Relaxed structures from a DFT study of a vacancy of O at the 180° domain wall on (010) in polar orthorhombic (Pca21) HfO2

They can include metastable forms and reference structures, such as a clean host or a free molecule. Learned potentials proposed many of the starting structures, and made any amorphous part.

The defect with the wall at one place (Hf72O143, charge +2), relaxed in r2SCAN+rVV10:
215
Lattice="5.0433 5.2312 0 -5.0433 5.2312 0 -0.0006 0.0002 45.3435" pbc="T T T"
O -1.214 1.531 -0.003
O -3.738 6.289 0.004
O 1.305 6.289 0.004
O -1.214 6.762 -0.003
Hf 0.104 2.519 1.231
Hf -2.411 5.314 1.235
Hf 2.632 5.314 1.235
Hf 0.104 7.75 1.231
O -0.697 0.729 2.239
O -0.697 5.961 2.239
O -3.217 7.116 2.235
O 1.827 7.116 2.235
O -0.792 3.384 2.819
O -3.315 4.461 2.82
O 1.729 4.461 2.82
O -0.792 8.615 2.819
Hf -2.51 2.767 3.887
Hf 2.533 2.767 3.887
Hf 0.012 5.077 3.891
Hf 0.012 10.309 3.891
O -1.235 1.413 4.867
O -3.757 6.436 4.867
O 1.287 6.436 4.867
O -1.235 6.644 4.867
O 1.286 3.829 5.243
O -1.236 4.019 5.243
O 3.807 4.019 5.243
O 1.286 9.061 5.243
Hf 0.024 2.454 6.225
Hf -2.498 5.397 6.224
Hf 2.546 5.397 6.224
Hf 0.024 7.686 6.225
O 1.837 1.921 7.216
O -0.685 5.933 7.216
O 4.358 5.933 7.216
O 1.837 7.152 7.216
O -0.679 3.314 7.922
O -3.202 4.541 7.921
O 1.842 4.541 7.921
O -0.679 8.545 7.922
Hf -2.497 2.786 8.894
Hf 2.547 2.786 8.894
Hf 0.026 5.072 8.895
Hf 0.026 10.303 8.895
O -1.243 1.41 9.897
O -3.766 6.451 9.896
O 1.277 6.451 9.896
O -1.244 6.641 9.897
O 1.293 3.821 10.269
O -1.229 4.039 10.27
O 3.814 4.039 10.27
O 1.293 9.053 10.269
Hf 0.008 2.472 11.233
Hf -2.514 5.392 11.229
Hf 2.53 5.392 11.229
Hf 0.007 7.704 11.233
O 1.703 1.838 12.332
O -0.82 6.025 12.33
O 4.224 6.025 12.329
O 1.703 7.069 12.331
O -0.698 3.36 12.896
O -3.222 4.502 12.89
O 1.822 4.501 12.89
O -0.697 8.591 12.896
Hf -2.415 2.722 13.884
Hf -4.927 5.155 13.879
Hf 0.117 5.155 13.878
Hf -2.414 7.953 13.885
O 1.319 3.705 15.137
O -1.205 4.19 15.129
O 3.837 4.19 15.129
O 1.319 8.937 15.138
O -1.299 1.495 15.177
O -3.818 6.402 15.158
O 1.225 6.402 15.158
O -1.3 6.726 15.18
Hf -0.053 2.736 16.306
Hf -2.569 5.171 16.305
Hf 2.474 5.171 16.305
Hf -0.053 7.968 16.309
O -1.776 3.38 17.373
O -4.303 4.542 17.369
O 0.741 4.541 17.37
O -1.778 8.609 17.374
O 0.756 1.911 17.986
O -1.771 6.003 17.99
O 3.275 6.008 17.985
O 0.754 7.144 17.986
Hf -0.014 0.192 18.967
Hf -0.016 5.415 18.969
Hf -2.539 7.732 18.969
Hf 2.507 7.735 18.971
O 1.249 3.856 20.01
O -1.268 4.059 20.017
O 3.771 4.061 20.01
O 1.252 9.102 20.01
O 1.202 1.25 20.405
O -1.315 1.448 20.387
O 1.204 6.483 20.389
O -1.319 6.678 20.396
Hf -0.033 2.813 21.321
Hf -2.555 5.113 21.316
Hf 2.486 5.111 21.301
Hf -0.038 8.059 21.294
O 0.664 4.571 22.343
O -1.849 3.361 22.358
O 3.201 3.366 22.375
O -4.374 4.567 22.373
O 3.161 5.951 23.048
O 0.633 1.975 23.121
O -1.909 5.963 23.083
O 0.625 7.206 23.055
Hf -0.068 0.212 24.003
Hf -0.054 5.467 23.965
Hf -2.572 7.738 24.001
Hf 2.423 7.714 23.958
O 1.214 3.923 24.992
O -1.305 4.07 24.998
O 1.221 9.12 25.044
O 3.737 4.072 25.08
O -1.381 1.461 25.357
O 1.174 6.456 25.423
O -1.337 6.706 25.415
O 1.147 1.319 25.57
Hf -0.153 2.897 26.185
Hf -2.57 5.13 26.373
Hf 2.484 5.103 26.365
Hf -0.022 8.034 26.369
O -1.8 3.393 27.399
O -4.291 4.588 27.441
O 0.782 4.275 27.486
O -1.717 8.651 27.507
O -1.829 6.025 28.041
O 3.424 6.059 27.966
O 0.751 7.047 28.008
Hf 4.909 5.187 29.128
Hf -0.045 5.342 29.066
Hf 2.491 7.659 29.067
Hf -2.428 7.714 29.165
O 1.182 3.723 30.043
O -1.352 4.021 30.03
O 3.692 3.974 30.138
O -3.828 6.388 30.077
O 1.169 8.935 30.068
O -1.304 1.354 30.42
O 1.224 6.35 30.386
O -1.284 6.612 30.455
Hf -0.096 2.755 31.441
Hf -2.601 5.043 31.441
Hf 2.433 5.043 31.52
Hf -0.027 7.942 31.515
O -1.886 3.299 32.379
O 0.638 4.497 32.403
O -1.844 8.515 32.428
O 0.643 9.757 32.361
O 0.748 1.835 32.996
O -1.808 5.904 33.071
O 3.231 5.93 33.102
O 0.741 7.08 33.104
Hf -0.016 0.128 34.14
Hf -2.535 7.641 34.138
Hf -0.02 5.356 34.16
Hf 2.517 7.657 34.163
O 1.217 3.791 35.044
O 1.217 9.032 35.042
O -1.304 3.984 35.057
O 3.745 3.987 35.057
O -3.787 6.421 35.431
O -1.26 6.59 35.449
O -1.25 1.362 35.453
O 1.267 6.427 35.463
Hf -0.016 2.755 36.484
Hf -2.546 5.035 36.483
Hf 2.507 5.03 36.48
Hf -0.019 7.986 36.479
O -1.847 3.272 37.405
O 0.677 4.517 37.405
O -1.846 8.5 37.408
O 0.675 9.749 37.404
O 0.712 1.881 38.117
O -1.816 5.903 38.121
O 3.228 5.906 38.12
O 0.702 7.119 38.125
Hf 0 0.134 39.156
Hf 0.001 5.366 39.154
Hf -2.52 7.657 39.157
Hf 2.52 7.658 39.155
O 1.243 3.801 40.087
O -1.279 3.993 40.087
O 3.765 3.993 40.089
O 1.243 9.033 40.088
O -1.245 1.38 40.468
O -3.768 6.415 40.47
O 1.277 6.415 40.47
O -1.245 6.61 40.471
Hf 0.012 2.744 41.491
Hf -2.508 5.055 41.493
Hf 2.534 5.055 41.494
Hf 0.013 7.975 41.492
O -1.735 3.335 42.498
O -4.258 4.464 42.498
O 0.785 4.464 42.498
O -1.735 8.566 42.498
O 0.749 1.868 43.108
O -1.774 5.93 43.112
O 3.269 5.931 43.111
O 0.75 7.099 43.109
Hf -0.042 0.071 44.156
Hf -0.042 5.302 44.156
Hf -2.569 7.738 44.154
Hf 2.474 7.739 44.155
O 1.256 3.756 45.319
O -1.264 4.064 45.334
O 3.78 4.064 45.334
O 1.256 8.987 45.319

The defect with the wall at one place (Hf72O143, charge +2), relaxed in r2SCAN+rVV10:
215
Lattice="5.0433 5.2312 0 -5.0433 5.2312 0 -0.0006 0.0002 45.3435" pbc="T T T"
O -1.395 1.527 0
O -1.282 4.066 0.027
O 3.76 4.066 0.028
O -1.395 6.759 0.003
O 1.242 8.963 0.047
O 1.243 3.73 0.05
Hf -0.021 2.496 1.165
Hf -2.546 5.289 1.164
Hf 2.495 5.291 1.165
Hf -0.018 7.728 1.167
O -0.823 5.93 2.242
O 4.22 5.928 2.241
O 1.701 7.081 2.239
O 1.689 1.84 2.25
O -0.828 3.321 2.845
O -0.826 8.555 2.848
O -3.345 4.455 2.852
O 1.695 4.454 2.851
Hf -2.574 2.728 3.83
Hf 2.467 2.729 3.826
Hf -0.057 5.046 3.827
Hf -0.046 10.283 3.824
O -1.323 1.375 4.887
O -3.839 6.394 4.908
O 1.194 6.399 4.874
O -1.333 6.609 4.884
O -1.272 3.996 5.249
O 3.777 3.994 5.249
O 1.255 3.769 5.265
O 1.256 9.01 5.266
Hf -0.039 2.41 6.186
Hf -2.559 5.345 6.183
Hf 2.488 5.343 6.164
Hf -0.05 7.658 6.162
O -0.775 5.931 7.23
O 1.714 7.066 7.229
O 1.707 1.821 7.34
O 4.263 5.904 7.261
O -0.743 3.286 7.889
O 1.82 4.484 7.916
O -0.7 8.53 7.94
O -3.229 4.511 7.956
Hf -2.549 2.703 8.806
Hf 0.034 5.041 8.8
Hf 2.562 2.745 8.881
Hf 0.025 10.271 8.878
O -1.291 1.377 9.872
O 1.244 6.342 9.942
O -1.27 6.582 9.908
O -1.219 3.97 10.185
O -3.789 6.382 10.247
O 1.291 3.716 10.284
O 3.825 4.017 10.295
O 1.304 8.93 10.257
Hf -0.144 2.477 11.158
Hf -2.437 5.183 11.194
Hf 2.518 5.336 11.256
Hf -0.018 7.654 11.255
O -0.738 0.788 12.284
O 1.724 7.043 12.316
O -0.95 6.053 12.359
O -0.847 3.413 12.82
O 1.698 4.273 12.842
O -3.317 4.583 12.885
O -0.765 8.618 12.928
Hf 0.005 10.355 13.949
Hf -2.544 2.799 13.952
Hf -0.007 5.097 13.957
Hf 2.631 2.893 14.139
O -3.714 6.547 14.753
O -1.23 1.467 14.909
O 1.303 6.453 14.901
O -1.186 6.684 14.966
O -1.256 4.064 15.246
O 1.267 3.92 15.336
O 3.786 4.061 15.33
O 1.26 9.117 15.283
Hf 0.01 2.498 16.319
Hf -2.494 5.44 16.317
Hf 2.536 5.465 16.355
Hf 0.059 7.705 16.362
O -0.645 0.721 17.236
O 1.856 1.974 17.198
O -0.672 5.94 17.27
O 1.864 7.206 17.263
O -0.71 3.356 17.955
O -3.222 4.567 17.958
O 1.826 4.571 17.986
O -0.704 8.582 17.972
Hf -2.525 2.829 19.028
Hf 2.513 2.814 19.001
Hf -0.006 5.099 19.021
Hf -0.008 10.332 19.006
O -1.248 1.427 19.911
O -3.768 6.49 19.901
O 1.272 6.492 19.916
O -1.251 6.659 19.919
O 1.238 3.871 20.325
O -1.284 4.035 20.325
O 3.755 4.033 20.317
O 1.235 9.117 20.324
Hf -0.007 2.475 21.34
Hf -2.532 5.438 21.34
Hf 2.513 5.43 21.338
Hf -0.011 7.71 21.338
O 1.818 1.96 22.269
O -0.701 5.946 22.269
O 4.345 5.942 22.265
O 1.822 7.194 22.267
O -0.725 3.341 22.988
O -3.246 4.563 22.989
O 1.796 4.562 22.988
O -0.728 8.574 22.989
Hf -2.548 2.807 24.012
Hf 2.495 2.807 24.015
Hf -0.027 5.096 24.012
Hf -0.027 10.326 24.012
O -1.275 1.428 24.949
O -3.796 6.472 24.951
O 1.247 6.471 24.951
O -1.275 6.66 24.951
O 1.219 3.852 25.334
O -1.302 4.047 25.334
O 3.741 4.047 25.334
O 1.219 9.083 25.334
Hf -0.043 2.487 26.346
Hf -2.565 5.408 26.349
Hf 2.478 5.408 26.349
Hf -0.043 7.719 26.347
O 1.701 1.893 27.361
O -0.819 6.001 27.361
O 4.225 6.001 27.361
O 1.702 7.125 27.361
O -0.778 3.362 27.97
O -3.297 4.533 27.973
O 1.746 4.533 27.974
O -0.778 8.593 27.97
Hf -2.504 2.725 29.009
Hf 2.539 2.724 29.009
Hf 0.012 5.159 29.011
Hf 0.012 10.39 29.011
O -1.297 1.473 30.184
O 1.187 3.7 30.201
O -1.332 4.172 30.208
O 3.711 4.172 30.208
O -3.821 6.4 30.2
O 1.222 6.4 30.2
O -1.298 6.704 30.184
O 1.187 8.932 30.201
Hf -0.137 2.713 31.428
Hf -2.665 5.147 31.431
Hf 2.379 5.147 31.431
Hf -0.137 7.944 31.428
O -1.863 3.343 32.437
O 3.18 3.343 32.437
O 0.661 4.504 32.441
O 0.661 9.736 32.441
O 0.742 1.852 33.028
O -1.778 5.996 33.029
O 3.266 5.996 33.029
O 0.742 7.083 33.028
Hf -0.056 0.153 34.089
Hf -0.056 5.384 34.089
Hf -2.577 7.695 34.086
Hf 2.466 7.695 34.086
O 1.192 3.819 35.072
O -1.329 4.025 35.072
O 3.714 4.025 35.072
O 1.192 9.051 35.072
O -1.334 1.401 35.449
O -3.855 6.443 35.449
O 1.188 6.443 35.449
O -1.334 6.632 35.449
Hf -0.07 2.777 36.423
Hf -2.593 5.065 36.422
Hf 2.451 5.065 36.422
Hf -0.07 8.008 36.423
O -1.885 3.311 37.422
O 3.158 3.311 37.422
O 0.637 4.529 37.422
O 0.637 9.76 37.422
O 0.624 1.917 38.127
O -1.897 5.92 38.127
O 3.146 5.92 38.127
O 0.624 7.149 38.127
Hf -0.082 0.159 39.093
Hf -0.082 5.39 39.094
Hf -2.603 7.677 39.093
Hf 2.441 7.677 39.093
O 1.188 3.82 40.104
O -1.333 4.012 40.104
O 3.711 4.012 40.104
O 1.188 9.052 40.104
O -1.353 1.411 40.475
O -3.875 6.422 40.476
O 1.169 6.422 40.476
O -1.353 6.643 40.475
Hf -0.067 2.759 41.434
Hf -2.589 5.07 41.429
Hf 2.454 5.07 41.429
Hf -0.067 7.99 41.433
O -1.755 3.4 42.545
O 0.769 4.431 42.543
O -1.755 8.631 42.544
O 0.768 9.662 42.542
O 0.632 1.867 43.101
O -1.888 5.966 43.094
O 3.156 5.965 43.093
O 0.632 7.098 43.099
Hf 2.344 2.511 44.083
Hf -0.188 5.307 44.075
Hf 4.856 5.306 44.077
Hf 2.343 7.741 44.082
O -3.913 6.269 45.338
O 1.128 6.269 45.336

The defect with the wall at one place (Hf72O143, charge +2), relaxed in r2SCAN+rVV10:
215
Lattice="5.0433 5.2312 0 -5.0433 5.2312 0 -0.0006 0.0002 45.3435" pbc="T T T"
O -1.255 4.072 0.004
O 3.788 4.072 0.004
O -3.785 6.301 -0.001
O 1.258 6.301 -0.001
Hf 0.071 2.529 1.201
Hf -2.444 5.323 1.203
Hf 2.599 5.323 1.203
Hf 0.072 7.76 1.201
O 1.8 1.899 2.227
O -0.724 5.965 2.23
O 4.319 5.965 2.23
O 1.8 7.131 2.227
O -0.785 3.378 2.829
O -3.309 4.487 2.829
O 1.735 4.487 2.829
O -0.785 8.609 2.829
Hf -2.524 2.778 3.861
Hf 2.52 2.778 3.861
Hf -0.001 5.088 3.864
Hf -0.001 10.319 3.864
O -1.259 1.42 4.866
O -3.781 6.45 4.866
O 1.262 6.45 4.866
O -1.259 6.651 4.866
O 1.281 3.838 5.243
O -1.241 4.032 5.243
O 3.802 4.031 5.244
O 1.281 9.07 5.243
Hf 0.008 2.467 6.199
Hf -2.513 5.406 6.198
Hf 2.53 5.406 6.198
Hf 0.008 7.698 6.199
O 1.814 1.925 7.22
O -0.708 5.952 7.22
O 4.336 5.95 7.219
O 1.815 7.156 7.218
O -0.683 3.324 7.92
O -3.206 4.556 7.92
O 1.838 4.555 7.92
O -0.682 8.554 7.921
Hf -2.5 2.798 8.867
Hf 2.545 2.797 8.869
Hf 0.023 5.083 8.869
Hf 0.023 10.315 8.869
O -1.257 1.426 9.902
O -3.778 6.459 9.908
O 1.263 6.46 9.902
O -1.257 6.657 9.908
O 1.299 3.821 10.268
O -1.224 4.064 10.267
O 3.82 4.063 10.267
O 1.299 9.055 10.268
Hf -0.002 2.486 11.212
Hf -2.519 5.401 11.212
Hf 2.523 5.404 11.208
Hf 0.003 7.719 11.213
O 1.634 1.808 12.378
O -0.883 6.084 12.373
O 4.166 6.074 12.361
O 1.649 7.048 12.36
O -0.71 3.4 12.872
O -3.225 4.497 12.879
O 1.817 4.491 12.871
O -0.698 8.635 12.879
Hf -4.906 5.182 13.849
Hf 0.131 5.16 13.845
Hf -2.388 7.963 13.842
Hf -2.398 2.732 13.853
O 1.347 3.688 15.127
O -1.173 4.207 15.131
O 3.865 4.215 15.127
O 1.345 8.937 15.136
O -1.341 1.529 15.192
O -3.874 6.38 15.224
O 1.179 6.393 15.176
O -1.352 6.759 15.208
Hf -0.039 2.735 16.302
Hf -2.56 5.172 16.298
Hf 2.475 5.181 16.275
Hf -0.056 7.985 16.275
O -1.756 3.397 17.381
O -4.28 4.529 17.407
O 0.753 4.534 17.361
O -1.752 8.635 17.404
O 0.737 1.923 18.048
O -1.8 6.017 18
O 3.275 6.011 17.955
O 0.734 7.14 17.963
Hf -0.02 5.438 18.929
Hf 2.452 7.741 18.919
Hf -0.038 0.193 18.971
Hf -2.538 7.761 18.97
O 1.235 3.895 19.995
O -1.279 4.092 20.001
O 1.244 9.094 20.042
O 3.759 4.098 20.081
O -1.375 1.482 20.313
O 1.182 6.435 20.385
O -1.329 6.725 20.383
O 1.148 1.294 20.547
Hf -0.142 2.883 21.178
Hf 2.497 5.115 21.35
Hf -2.553 5.135 21.356
Hf -0.005 8.025 21.352
O -1.768 3.408 22.398
O -4.252 4.572 22.438
O 0.82 4.253 22.49
O -1.671 8.67 22.513
O 3.473 6.085 22.926
O -1.802 6.041 23.015
O 0.794 7.023 22.973
Hf -0.035 5.337 24.043
Hf 2.506 7.662 24.046
Hf 4.917 5.178 24.1
Hf -2.422 7.722 24.145
O 1.189 3.719 25.042
O -1.344 4.026 25.019
O -3.821 6.38 25.049
O 3.697 3.977 25.128
O 1.177 8.926 25.054
O -1.301 1.353 25.4
O 1.227 6.345 25.366
O -1.281 6.616 25.436
Hf -0.096 2.754 26.425
Hf -2.599 5.045 26.419
Hf 2.435 5.042 26.501
Hf -0.023 7.941 26.495
O 0.647 9.758 27.344
O -1.884 3.3 27.364
O 0.641 4.497 27.391
O -1.838 8.517 27.416
O 0.751 1.835 27.979
O -1.807 5.904 28.054
O 3.233 5.932 28.086
O 0.742 7.081 28.089
Hf -0.015 0.129 29.119
Hf -0.02 5.357 29.141
Hf -2.534 7.641 29.119
Hf 2.518 7.657 29.143
O 1.22 3.793 30.028
O -1.301 3.983 30.04
O 3.747 3.986 30.04
O 1.219 9.035 30.024
O -1.251 1.361 30.438
O -3.789 6.424 30.415
O 1.265 6.431 30.448
O -1.262 6.589 30.435
Hf -0.018 2.758 31.462
Hf -2.548 5.034 31.461
Hf 2.505 5.029 31.459
Hf -0.021 7.99 31.457
O -1.857 3.269 32.382
O 0.668 4.523 32.382
O -1.855 8.496 32.385
O 0.666 9.755 32.381
O 0.703 1.887 33.105
O -1.826 5.9 33.108
O 3.219 5.903 33.107
O 0.692 7.125 33.113
Hf 0 0.142 34.136
Hf 0.001 5.374 34.133
Hf -2.52 7.652 34.137
Hf 2.52 7.653 34.134
O 1.246 3.816 35.051
O -1.276 3.981 35.051
O 3.768 3.981 35.052
O 1.246 9.049 35.052
O -1.25 1.361 35.46
O -3.773 6.437 35.462
O 1.271 6.437 35.462
O -1.25 6.591 35.462
Hf -0.003 2.764 36.457
Hf -2.524 5.037 36.458
Hf 2.519 5.037 36.459
Hf -0.003 7.995 36.458
O -1.834 3.279 37.406
O -4.357 4.524 37.406
O 0.686 4.525 37.406
O -1.834 8.51 37.406
O 0.696 1.901 38.127
O -1.826 5.905 38.128
O 3.218 5.905 38.127
O 0.697 7.132 38.128
Hf -0.003 0.145 39.131
Hf -0.003 5.377 39.131
Hf -2.525 7.663 39.132
Hf 2.518 7.664 39.132
O 1.25 3.813 40.089
O -1.272 3.999 40.089
O 3.771 3.999 40.089
O 1.25 9.044 40.089
O -1.258 1.389 40.471
O -3.78 6.423 40.471
O 1.263 6.423 40.471
O -1.258 6.62 40.471
Hf 0.008 2.754 41.464
Hf -2.513 5.062 41.467
Hf 2.53 5.062 41.467
Hf 0.008 7.985 41.464
O -1.728 3.355 42.505
O -4.251 4.462 42.505
O 0.792 4.462 42.505
O -1.728 8.587 42.505
O 0.724 1.877 43.104
O -1.8 5.94 43.108
O 3.243 5.94 43.108
O 0.724 7.108 43.104
Hf -0.071 0.081 44.127
Hf -0.071 5.312 44.127
Hf -2.599 7.748 44.125
Hf 2.444 7.748 44.125
O -1.261 1.54 45.335
O 1.264 3.769 45.332
O -1.261 6.771 45.335
O 1.264 9.001 45.332

The defect with the wall at one place (Hf72O143, charge +2), relaxed in r2SCAN+rVV10:
215
Lattice="5.0433 5.2312 0 -5.0433 5.2312 0 -0.0006 0.0002 45.3435" pbc="T T T"
O -1.286 1.558 0.002
O 1.236 3.788 0.003
O -1.286 4.089 -0.001
O 3.757 4.089 -0.001
O -3.807 6.319 0
O 1.236 6.319 0
O -1.286 6.789 0.002
O 1.236 9.019 0.003
Hf 0.055 2.538 1.211
Hf -2.468 5.336 1.21
Hf 2.575 5.336 1.21
Hf 0.055 7.769 1.211
O 1.783 1.905 2.235
O -0.738 5.966 2.234
O 4.305 5.965 2.234
O 1.783 7.136 2.235
O -0.797 3.381 2.838
O -3.318 4.49 2.838
O 1.725 4.49 2.838
O -0.797 8.612 2.838
Hf -2.531 2.78 3.872
Hf 2.512 2.78 3.872
Hf -0.01 5.091 3.872
Hf -0.01 10.322 3.871
O -1.261 1.419 4.871
O -3.783 6.451 4.871
O 1.26 6.451 4.871
O -1.261 6.65 4.871
O 1.277 3.842 5.252
O -1.245 4.028 5.252
O 3.798 4.027 5.252
O 1.276 9.073 5.252
Hf 0.011 2.462 6.207
Hf -2.511 5.407 6.207
Hf 2.532 5.407 6.207
Hf 0.011 7.693 6.207
O 1.836 1.932 7.216
O -0.686 5.937 7.217
O 4.358 5.936 7.216
O 1.836 7.163 7.216
O -0.668 3.313 7.936
O -3.189 4.555 7.936
O 1.854 4.555 7.936
O -0.667 8.544 7.937
Hf -2.494 2.796 8.881
Hf 2.55 2.796 8.882
Hf 0.028 5.072 8.881
Hf 0.027 10.303 8.882
O -1.243 1.397 9.882
O -3.763 6.47 9.884
O 1.278 6.469 9.884
O -1.243 6.63 9.886
O 1.307 3.849 10.292
O -1.215 4.019 10.29
O 3.829 4.017 10.292
O 1.307 9.082 10.291
Hf 0.031 2.458 11.205
Hf -2.489 5.41 11.206
Hf 2.555 5.409 11.209
Hf 0.035 7.69 11.209
O -0.664 0.709 12.239
O 1.846 1.919 12.249
O -0.673 5.948 12.248
O 1.86 7.158 12.239
O -0.626 3.311 12.953
O -3.147 4.559 12.96
O 1.898 4.554 12.957
O -0.617 8.541 12.963
Hf -2.447 2.801 13.881
Hf 2.598 2.79 13.88
Hf 0.072 5.072 13.882
Hf 0.082 10.313 13.88
O -1.205 1.415 14.909
O 1.311 6.462 14.913
O -1.213 6.641 14.94
O -3.717 6.449 14.955
O -3.671 3.831 15.327
O 1.366 3.815 15.305
O 3.887 4.04 15.295
O -1.163 4.056 15.297
Hf 0.065 2.457 16.223
Hf 2.602 5.393 16.207
Hf 0.066 7.707 16.2
Hf -2.453 5.394 16.258
O -0.733 0.776 17.322
O 1.751 7.062 17.319
O 1.718 1.831 17.444
O -0.776 6.094 17.397
O -0.661 3.41 17.863
O 1.925 4.501 17.913
O -0.552 8.659 17.93
O -3.114 4.566 18.01
Hf -2.37 2.731 18.806
Hf -2.233 7.987 18.842
Hf 0.191 5.083 18.852
Hf -4.883 5.167 18.946
O -1.149 1.487 19.894
O -1.226 6.678 20.146
O 1.421 3.551 20.18
O -1.063 4.086 20.218
O 1.342 6.219 20.15
O 1.41 8.793 20.217
O 3.935 4.144 20.255
O -3.847 6.193 20.611
Hf -0.071 2.537 21.252
Hf -2.416 5.018 21.414
Hf 2.5 5.067 21.405
Hf 0.066 7.767 21.351
O 3.99 6.151 22.494
O -1.318 3.473 22.647
O 1.239 3.9 22.672
O -3.805 4.131 22.675
O 1.239 6.601 22.67
O -1.249 8.704 22.701
O -1.514 6.151 22.851
Hf -0.024 5.064 23.935
Hf -0.153 10.252 23.932
Hf 2.403 7.772 23.996
Hf -2.5 7.773 24.094
O -3.767 6.198 24.732
O 3.534 4.094 25.128
O -1.464 4.152 25.091
O 1.061 8.798 25.132
O -1.347 1.455 25.203
O 1.05 3.555 25.166
O 1.129 6.223 25.189
O -1.426 6.728 25.457
Hf -2.731 5.176 26.4
Hf -0.341 2.766 26.505
Hf 2.28 5.094 26.492
Hf -0.206 7.974 26.543
O 0.54 9.811 27.335
O -2.02 3.44 27.417
O 0.544 4.514 27.431
O 3.13 3.424 27.486
O 0.751 1.844 27.904
O 3.246 6.106 27.949
O -1.841 6.019 28.026
O 0.719 7.074 28.027
Hf -0.119 0.175 29.088
Hf -0.131 5.404 29.138
Hf -2.638 7.699 29.124
Hf 2.405 7.718 29.147
O 1.104 3.827 30.041
O 3.633 4.068 30.049
O 1.099 9.075 30.019
O -1.417 4.051 30.052
O 1.144 1.23 30.392
O -1.359 1.421 30.407
O 1.159 6.474 30.433
O -1.368 6.657 30.438
Hf -0.128 2.801 31.466
Hf -2.655 5.093 31.466
Hf 2.399 5.083 31.464
Hf -0.126 8.043 31.465
O -1.956 3.321 32.384
O 3.097 3.323 32.394
O 0.573 4.565 32.389
O 0.575 9.801 32.387
O 0.624 1.93 33.097
O -1.909 5.951 33.107
O 3.143 5.959 33.098
O 0.61 7.169 33.107
Hf -0.084 0.19 34.14
Hf -0.084 5.42 34.138
Hf -2.604 7.7 34.141
Hf 2.435 7.701 34.138
O 1.164 3.859 35.054
O -1.358 4.027 35.054
O 3.686 4.03 35.056
O 1.164 9.093 35.055
O 1.191 1.249 35.462
O -1.33 1.409 35.46
O 1.192 6.48 35.461
O -1.33 6.639 35.464
Hf -0.079 2.806 36.464
Hf -2.6 5.082 36.464
Hf 2.443 5.082 36.464
Hf -0.078 8.037 36.465
O -1.905 3.323 37.409
O 3.138 3.323 37.41
O 0.617 4.565 37.409
O 0.617 9.796 37.41
O 0.635 1.942 38.13
O -1.887 5.946 38.13
O 3.157 5.946 38.129
O 0.635 7.172 38.129
Hf -0.061 0.185 39.138
Hf -0.062 5.416 39.139
Hf -2.583 7.702 39.138
Hf 2.46 7.702 39.138
O 1.194 3.85 40.093
O -1.327 4.035 40.093
O 3.716 4.036 40.093
O 1.194 9.081 40.093
O -1.311 1.427 40.474
O -3.833 6.459 40.475
O 1.211 6.458 40.474
O -1.311 6.658 40.475
Hf -0.041 2.787 41.474
Hf -2.563 5.098 41.473
Hf 2.481 5.098 41.473
Hf -0.041 8.018 41.474
O -1.776 3.388 42.508
O -4.297 4.496 42.508
O 0.746 4.496 42.508
O -1.776 8.619 42.508
O 0.687 1.912 43.112
O -1.834 5.972 43.111
O 3.209 5.973 43.111
O 0.687 7.143 43.111
Hf -0.106 0.109 44.135
Hf 2.418 2.541 44.135
Hf -0.106 5.34 44.135
Hf 2.417 7.772 44.135
